Relaxed crystal structures

Mo8Ru56O (P3m1), no spin, relaxed in r2SCAN:
{"group": "P3m1", "cell": {"a": 10.897, "c": 8.648}, "sites": [["O", "1a", 0, 0, 0.0761], ["Mo", "1b", "1/3", "2/3", 0.0008], ["Mo", "3d", 0.8317, 0.1683, 0.001], ["Ru", "3d", 0.0922, 0.9078, 0.9861], ["Ru", "3d", 0.5817, 0.4183, 0.0006], ["Ru", "6e", 0.5821, 0.9195, 0.0004], ["Mo", "1b", "1/3", "2/3", 0.5002], ["Mo", "3d", 0.8323, 0.1677, 0.4976], ["Ru", "3d", 0.0852, 0.9148, 0.5081], ["Ru", "3d", 0.5819, 0.4181, 0.4999], ["Ru", "6e", 0.5817, 0.9185, 0.5003], ["Ru", "1a", 0, 0, 0.293], ["Ru", "3d", 0.4998, 0.5002, 0.25], ["Ru", "3d", 0.2486, 0.7514, 0.2498], ["Ru", "3d", 0.7489, 0.2511, 0.2496], ["Ru", "6e", 0.748, 0.7507, 0.2534], ["Ru", "1a", 0, 0, 0.7475], ["Ru", "3d", 0.5, 0.5, 0.7499], ["Ru", "3d", 0.249, 0.751, 0.7484], ["Ru", "3d", 0.749, 0.251, 0.7498], ["Ru", "6e", 0.7472, 0.7467, 0.749]]}

MoRu7 (P-6m2), relaxed in MS2:
{"group": "P-6m2", "cell": {"a": 5.417, "c": 4.282}, "sites": [["Mo", "1a", 0, 0, 0], ["Ru", "1d", "1/3", "2/3", 0.5], ["Ru", "3j", 0.4972, 0.5028, 0], ["Ru", "3k", 0.8312, 0.1688, 0.5]]}
